Relaxed structures from a DFT study of the reaction C6H6N* + H* → aniline at a full inhibitor layer of aniline (bound by aniline + OH* → C6H6N* + H2O; 3.6 per nm²) on wurtzite CoO(0001) with 5.7 bridging OH per nm² (a model of cobalt's native oxide)

They can include metastable forms and reference structures, such as a clean host or a free molecule. Learned potentials proposed many of the starting structures, and made any amorphous part.

A slab (C30Co48H41N5O51), relaxed in r2SCAN+rVV10 with the first 40 atoms held:
175
Lattice="12.7368 0 0 -6.3684 11.0304 0 0 0 30" pbc="T T F"
H 1.754 0.906 6
H 8.122 0.905 6.001
H 0.161 3.662 6
H 6.529 3.664 6.001
H -1.429 6.42 6.001
H 4.937 6.42 6
H -3.023 9.176 6.001
H 3.343 9.177 6.001
O 1.616 0.841 6.953
O 7.983 0.842 6.953
O 4.662 0.851 7.036
O 11.029 0.853 7.035
O 0.023 3.599 6.952
O 3.07 3.609 7.035
O 6.391 3.6 6.953
O 9.437 3.61 7.036
O -1.568 6.356 6.953
O 1.477 6.366 7.035
O 4.799 6.357 6.953
O 7.845 6.368 7.035
O -3.161 9.113 6.953
O -0.115 9.124 7.035
O 3.206 9.114 6.953
O 6.253 9.125 7.036
Co -0.131 1.685 7.573
Co 6.237 1.686 7.574
Co -1.722 4.443 7.574
Co 4.645 4.444 7.575
Co -3.314 7.199 7.574
Co 3.053 7.201 7.575
Co -4.906 9.958 7.574
Co 1.461 9.959 7.574
Co 3.227 1.888 7.74
Co 9.595 1.89 7.74
Co 1.635 4.645 7.739
Co 8.002 4.647 7.74
Co 0.044 7.403 7.741
Co 6.411 7.405 7.74
Co -1.549 10.16 7.74
Co 4.818 10.162 7.739
O -0.062 1.835 9.542
O 6.356 1.892 9.5
O 4.694 4.516 9.543
O 3.218 7.349 9.482
O -3.18 7.375 9.529
O 1.503 10.047 9.525
O -4.786 10.15 9.523
O -1.657 4.57 9.561
O 3.15 1.825 9.701
O 9.509 1.86 9.671
O 1.56 4.551 9.694
O 7.946 4.615 9.698
O -0.022 7.347 9.701
O 6.357 7.408 9.681
O -1.562 10.092 9.7
O 4.79 10.152 9.667
Co 7.902 0.882 10.111
Co 4.767 6.373 10.118
Co 3.161 9.2 10.092
Co 4.805 0.943 10.249
Co 6.319 3.688 10.248
Co -1.645 6.404 10.248
Co 1.631 6.438 10.194
Co -3.23 9.214 10.222
Co 1.503 0.924 10.264
Co -0.078 3.641 10.262
Co 7.975 6.485 10.275
Co 6.391 9.277 10.345
Co 11.095 0.96 10.371
Co 3.139 3.651 10.408
Co 9.514 3.671 10.405
Co -0.009 9.169 10.444
O 7.865 0.676 12.007
O 4.875 6.225 12.045
O 3.233 9.087 11.989
O 1.813 6.483 12.119
O -3.218 9.217 12.149
O 1.492 0.964 12.221
O 4.903 0.994 12.189
O -0.031 3.623 12.23
O 6.374 3.659 12.196
O -1.574 6.354 12.212
O 7.937 6.563 12.234
O 10.952 0.928 12.278
O 6.427 9.373 12.289
O 3.048 3.631 12.43
O 9.406 3.599 12.373
O -0.059 9.08 12.484
Co 3.416 7.339 12.697
Co 6.271 7.453 12.684
Co 1.679 9.943 12.741
Co 3.175 1.731 12.816
Co 6.535 1.808 12.826
Co -1.677 4.509 12.765
Co 4.765 4.501 12.843
Co 1.467 4.708 12.909
Co 7.883 4.733 12.915
Co 0.109 7.152 12.862
Co -3.143 7.408 12.861
Co -1.679 10.172 12.889
Co -0.119 1.779 12.958
Co 4.694 10.087 13.002
Co 9.247 1.636 13.085
Co -4.709 10.212 13.086
O 4.781 8.103 13.977
O 3.347 0.157 14.078
O 3.042 10.697 14.076
H -0.999 3.796 14.414
N 0.71 5.88 14.408
H 7.481 8.249 14.394
N 7.677 2.101 14.471
H 7.767 3.093 14.706
H 5.496 3.366 14.656
N -2.696 7.786 14.686
H 11.102 1.044 14.814
N -0.7 1.441 14.752
N 7.488 5.163 14.802
H 0.385 10.619 14.77
H 1.48 6.379 14.853
H 4.834 7.821 14.899
H 3.268 0.105 15.037
C 5.206 4.357 15.012
H 2.839 10.626 15.015
C -1.252 4.629 15.091
H -1.848 7.468 15.144
C -4.785 8.882 15.146
H 8.136 5.839 15.204
H 1.712 2.309 15.276
H 3.161 3.781 15.32
C 6.265 5.268 15.357
C -0.27 5.601 15.356
C -3.439 8.578 15.494
C 3.92 4.517 15.559
C 7.013 0.087 15.703
C 7.465 1.417 15.672
H 6.105 9.824 15.711
H 9.728 3.623 15.753
C -0.236 1.779 15.993
C -2.307 4.418 15.971
C 7.142 9.657 15.985
C 1.075 2.264 16.158
C 5.945 6.267 16.319
C 3.619 5.561 16.413
C -0.36 6.301 16.57
H 6.734 6.933 16.652
C -2.947 9.15 16.691
H 2.626 5.66 16.834
C 4.666 6.407 16.817
H 0.408 7.031 16.813
C 7.695 2.043 16.91
H 7.984 3.089 16.921
H 0.2 9.392 16.877
C 0.523 10.426 16.9
H 10.675 1.319 17.046
H -1.92 8.955 16.975
C 11.697 1.676 17.146
C -2.423 5.168 17.132
C -5.086 10.197 17.153
C 1.555 2.627 17.405
C -1.419 6.082 17.44
H 2.575 2.982 17.504
H 4.472 7.189 17.546
C -3.754 9.933 17.491
H 9.49 5.006 17.816
H -5.699 10.819 17.789
C 7.167 0.016 18.113
C 7.547 1.355 18.105
C -0.555 2.05 18.389
H -1.466 6.64 18.368
H -3.344 10.359 18.401
C 0.746 2.527 18.535
H 7.735 1.871 19.04
H 0.701 10.505 19.046
H 11.534 1.97 19.255
H 1.122 2.816 19.508

A slab (C30Co48H41N5O51), relaxed in r2SCAN+rVV10 with the first 40 atoms held:
175
Lattice="12.7368 0 0 -6.3684 11.0304 0 0 0 30" pbc="T T F"
H 1.754 0.906 6
H 8.122 0.905 6.001
H 0.161 3.662 6
H 6.529 3.664 6.001
H -1.429 6.42 6.001
H 4.937 6.42 6
H -3.023 9.176 6.001
H 3.343 9.177 6.001
O 1.616 0.841 6.953
O 7.983 0.842 6.953
O 4.662 0.851 7.036
O 11.029 0.853 7.035
O 0.023 3.599 6.952
O 3.07 3.609 7.035
O 6.391 3.6 6.953
O 9.437 3.61 7.036
O -1.568 6.356 6.953
O 1.477 6.366 7.035
O 4.799 6.357 6.953
O 7.845 6.368 7.035
O -3.161 9.113 6.953
O -0.115 9.124 7.035
O 3.206 9.114 6.953
O 6.253 9.125 7.036
Co -0.131 1.685 7.573
Co 6.237 1.686 7.574
Co -1.722 4.443 7.574
Co 4.645 4.444 7.575
Co -3.314 7.199 7.574
Co 3.053 7.201 7.575
Co -4.906 9.958 7.574
Co 1.461 9.959 7.574
Co 3.227 1.888 7.74
Co 9.595 1.89 7.74
Co 1.635 4.645 7.739
Co 8.002 4.647 7.74
Co 0.044 7.403 7.741
Co 6.411 7.405 7.74
Co -1.549 10.16 7.74
Co 4.818 10.162 7.739
O -0.06 1.836 9.542
O 6.356 1.892 9.5
O 4.695 4.516 9.542
O 3.218 7.35 9.482
O -3.18 7.373 9.529
O 1.502 10.048 9.525
O -4.784 10.149 9.523
O -1.656 4.571 9.561
O 3.15 1.825 9.701
O 9.51 1.859 9.671
O 1.562 4.553 9.694
O 7.946 4.613 9.698
O -0.023 7.347 9.701
O 6.359 7.407 9.681
O -1.563 10.093 9.701
O 4.79 10.153 9.667
Co 7.902 0.883 10.113
Co 4.767 6.374 10.118
Co 3.161 9.201 10.09
Co 4.806 0.944 10.249
Co 6.319 3.688 10.249
Co 1.631 6.44 10.194
Co -3.23 9.211 10.224
Co 1.504 0.924 10.263
Co -0.076 3.643 10.26
Co -1.645 6.404 10.25
Co 7.975 6.482 10.275
Co 6.391 9.277 10.343
Co 11.097 0.96 10.371
Co 3.141 3.651 10.409
Co 9.515 3.671 10.404
Co -0.01 9.169 10.444
O 7.865 0.679 12.01
O 4.87 6.229 12.044
O 3.231 9.089 11.987
O 1.809 6.484 12.118
O 1.493 0.963 12.221
O 4.904 1.001 12.19
O -0.03 3.624 12.228
O 6.372 3.667 12.196
O -1.575 6.357 12.215
O 7.932 6.562 12.233
O -3.213 9.211 12.151
O 10.954 0.931 12.279
O 6.428 9.375 12.287
O 3.048 3.631 12.432
O 9.407 3.6 12.373
O -0.058 9.081 12.483
Co 3.411 7.342 12.698
Co 6.268 7.454 12.683
Co 1.681 9.946 12.745
Co 3.174 1.731 12.82
Co 6.536 1.818 12.823
Co -1.676 4.51 12.764
Co 4.762 4.507 12.848
Co 1.467 4.71 12.909
Co 7.884 4.732 12.918
Co 0.107 7.153 12.866
Co -3.149 7.401 12.868
Co -1.677 10.176 12.875
Co -0.115 1.781 12.958
Co 4.695 10.088 13
Co 9.249 1.639 13.084
Co -4.706 10.209 13.085
O 4.777 8.106 13.975
O 3.345 0.15 14.076
O 3.047 10.698 14.077
H -1.001 3.798 14.407
N 0.712 5.881 14.41
H 7.464 8.26 14.384
N 7.676 2.099 14.471
H 7.769 3.085 14.728
H 5.498 3.363 14.658
N -2.727 7.75 14.704
H 0.307 10.646 14.69
H 11.106 1.057 14.819
N -0.693 1.448 14.753
N 7.493 5.157 14.806
H 1.483 6.378 14.856
H 4.833 7.829 14.898
H 3.267 0.097 15.036
C 5.209 4.355 15.012
H 2.847 10.618 15.015
C -1.251 4.629 15.088
C -4.801 8.881 15.145
H 8.14 5.835 15.205
H -1.883 7.426 15.162
H 1.727 2.297 15.268
H 3.162 3.783 15.318
C 6.269 5.265 15.359
C -0.265 5.595 15.359
C -3.466 8.55 15.508
C 6.969 0.066 15.638
C 3.922 4.518 15.557
C 7.464 1.379 15.652
H 9.726 3.625 15.743
H 6.098 9.85 15.694
C -0.222 1.784 15.992
C -2.304 4.414 15.97
C 7.128 9.663 15.98
C 1.093 2.258 16.153
C 5.949 6.266 16.319
C 3.622 5.563 16.411
C -0.347 6.282 16.581
H 6.738 6.932 16.653
C -2.981 9.099 16.719
H 0.118 9.337 16.741
H 2.628 5.662 16.83
C 4.669 6.408 16.815
H 0.424 7.006 16.829
C 0.478 10.357 16.804
C 7.741 1.945 16.91
H 8.07 2.977 16.959
H -1.966 8.877 17.02
H 10.689 1.338 17.053
C 11.715 1.688 17.149
C -2.413 5.151 17.138
C -5.107 10.183 17.16
C 1.582 2.614 17.399
H 2.606 2.96 17.494
C -1.403 6.057 17.453
H 4.475 7.19 17.543
C -3.786 9.89 17.514
H 9.5 4.987 17.822
H -5.717 10.81 17.793
C 0.797 10.916 18.037
C 7.591 1.21 18.077
C -0.529 2.056 18.39
H -1.444 6.603 18.389
H -3.382 10.297 18.435
C 0.777 2.521 18.532
H 0.697 10.341 18.949
H 7.816 1.678 19.029
H 11.562 1.98 19.259
H 1.16 2.804 19.504

A slab (C24Co48H34N4O51), relaxed in r2SCAN+rVV10 with the first 40 atoms held:
161
Lattice="12.7368 0 0 -6.3684 11.0304 0 0 0 30" pbc="T T F"
H 1.754 0.906 6
H 8.122 0.905 6.001
H 0.161 3.662 6
H 6.529 3.664 6.001
H -1.429 6.42 6.001
H 4.937 6.42 6
H -3.023 9.176 6.001
H 3.343 9.177 6.001
O 1.616 0.841 6.953
O 7.983 0.842 6.953
O 4.662 0.851 7.036
O 11.029 0.853 7.035
O 0.023 3.599 6.952
O 3.07 3.609 7.035
O 6.391 3.6 6.953
O 9.437 3.61 7.036
O -1.568 6.356 6.953
O 1.477 6.366 7.035
O 4.799 6.357 6.953
O 7.845 6.368 7.035
O -3.161 9.113 6.953
O -0.115 9.124 7.035
O 3.206 9.114 6.953
O 6.253 9.125 7.036
Co -0.131 1.685 7.573
Co 6.237 1.686 7.574
Co -1.722 4.443 7.574
Co 4.645 4.444 7.575
Co -3.314 7.199 7.574
Co 3.053 7.201 7.575
Co -4.906 9.958 7.574
Co 1.461 9.959 7.574
Co 3.227 1.888 7.74
Co 9.595 1.89 7.74
Co 1.635 4.645 7.739
Co 8.002 4.647 7.74
Co 0.044 7.403 7.741
Co 6.411 7.405 7.74
Co -1.549 10.16 7.74
Co 4.818 10.162 7.739
O -0.099 1.85 9.532
O 6.354 1.906 9.492
O 4.671 4.554 9.547
O -3.178 7.348 9.51
O 3.227 7.365 9.49
O 1.531 10.035 9.525
O -4.776 10.141 9.52
O -1.651 4.548 9.575
O 3.161 1.828 9.685
O 9.487 1.879 9.667
O 1.533 4.544 9.702
O 7.946 4.625 9.699
O -0.016 7.332 9.711
O 6.345 7.416 9.687
O -1.55 10.099 9.699
O 4.821 10.156 9.67
Co 7.893 0.88 10.099
Co 3.197 9.212 10.141
Co 1.489 0.945 10.188
Co 6.299 3.71 10.215
Co -1.642 6.38 10.208
Co 1.654 6.432 10.195
Co 4.761 6.394 10.193
Co -3.213 9.204 10.172
Co 4.808 0.954 10.257
Co -0.084 3.623 10.322
Co 7.946 6.491 10.268
Co 11.064 0.957 10.373
Co 3.127 3.647 10.407
Co 9.503 3.677 10.425
Co 0.01 9.17 10.432
Co 6.4 9.276 10.388
O 7.836 0.664 11.991
O 3.319 9.166 12.035
O 1.432 1.014 12.116
O 4.925 6.277 12.127
O 1.914 6.472 12.119
O -3.159 8.996 12.102
O 4.954 1.027 12.178
O 6.338 3.709 12.157
O 10.865 0.982 12.258
O -0.032 3.576 12.307
O -1.446 6.233 12.254
O 7.95 6.599 12.253
O 6.486 9.38 12.332
O 3.039 3.568 12.413
O 9.358 3.638 12.396
Co -2.999 7.187 12.429
O -0.054 9.074 12.461
Co 3.472 7.422 12.728
Co 1.69 9.936 12.733
Co 3.149 1.624 12.843
Co 6.555 1.872 12.775
Co 4.706 4.508 12.824
Co 0.216 7.17 12.817
Co -4.593 10.241 12.846
Co -1.705 10.194 12.85
Co -1.68 4.39 12.875
Co 1.51 4.686 12.913
Co 7.814 4.757 12.92
Co 6.328 7.503 12.852
Co -0.169 1.702 12.954
Co 9.183 1.643 13.071
Co 4.78 10.182 13.246
O -3.126 10.994 13.827
O 4.822 8.203 14.066
O 2.93 10.706 14.118
N 7.701 2.166 14.443
N 0.692 5.855 14.357
N 12.007 0.791 14.599
H 5.467 3.257 14.603
H 0.08 10.826 14.617
H 11.011 0.978 14.712
H 7.84 3.145 14.698
N 7.187 5.332 14.699
H -0.444 3.465 14.804
H 1.362 6.406 14.889
C 5.061 4.186 15.005
H 4.788 7.94 14.993
H 2.679 10.71 15.047
C -1.034 4.317 15.137
C -0.453 5.601 15.122
H 7.731 6.092 15.098
H 1.866 0.658 15.266
C 5.984 5.239 15.311
H 3.147 3.293 15.407
C 6.678 0.249 15.58
C 7.331 1.491 15.616
C 3.793 4.143 15.614
C -2.236 4.093 15.824
C -1.101 6.632 15.82
H -0.665 7.627 15.798
C -0.2 0.668 15.886
H 10.095 3.087 15.853
C 1.182 0.622 16.107
C 5.555 6.191 16.278
C -2.865 5.127 16.498
C 3.38 5.13 16.487
C -2.281 6.395 16.503
H 6.249 6.974 16.575
H -0.628 9.703 16.675
C -0.092 10.643 16.745
C 4.294 6.136 16.835
H 10.61 0.639 16.86
C 7.558 2.061 16.88
H 8.028 3.035 16.936
H 2.399 5.089 16.944
C 11.687 0.593 17.005
H 8.945 4.957 17.031
H -2.759 7.208 17.039
C 1.69 0.498 17.393
H 2.767 0.467 17.529
H 4.012 6.886 17.567
C 6.518 0.185 17.988
C 7.159 1.418 18.043
C 12.204 0.473 18.287
C 0.842 0.423 18.494
H -0.173 10.72 18.895
H 7.341 1.894 19
H 11.524 0.424 19.131
H 1.244 0.336 19.495
